Relaxed crystal structures

ThMn4Sb12 (Im-3), relaxed in r2SCAN:
{"group": "Im-3", "cell": {"a": 9.545}, "sites": [["Th", "2a", 0, 0, 0], ["Mn", "8c", 0.25, 0.25, 0.25], ["Sb", "24g", 0, 0.1499, 0.3343]]}

BaV4Sb12 (Im-3), relaxed in r2SCAN:
{"group": "Im-3", "cell": {"a": 9.673}, "sites": [["Ba", "2a", 0, 0, 0], ["V", "8c", 0.25, 0.25, 0.25], ["Sb", "24g", 0, 0.1522, 0.349]]}

BaMo4Sb12 (Im-3), relaxed in r2SCAN:
{"group": "Im-3", "cell": {"a": 9.744}, "sites": [["Ba", "2a", 0, 0, 0], ["Mo", "8c", 0.25, 0.25, 0.25], ["Sb", "24g", 0, 0.1496, 0.3469]]}

LaTi4Sb12 (Im-3), relaxed in r2SCAN:
{"group": "Im-3", "cell": {"a": 9.785}, "sites": [["La", "2a", 0, 0, 0], ["Ti", "8c", 0.25, 0.25, 0.25], ["Sb", "24g", 0, 0.1458, 0.3385]]}

LaMo4Sb12 (Im-3), relaxed in r2SCAN:
{"group": "Im-3", "cell": {"a": 9.688}, "sites": [["La", "2a", 0, 0, 0], ["Mo", "8c", 0.25, 0.25, 0.25], ["Sb", "24g", 0, 0.1491, 0.3428]]}
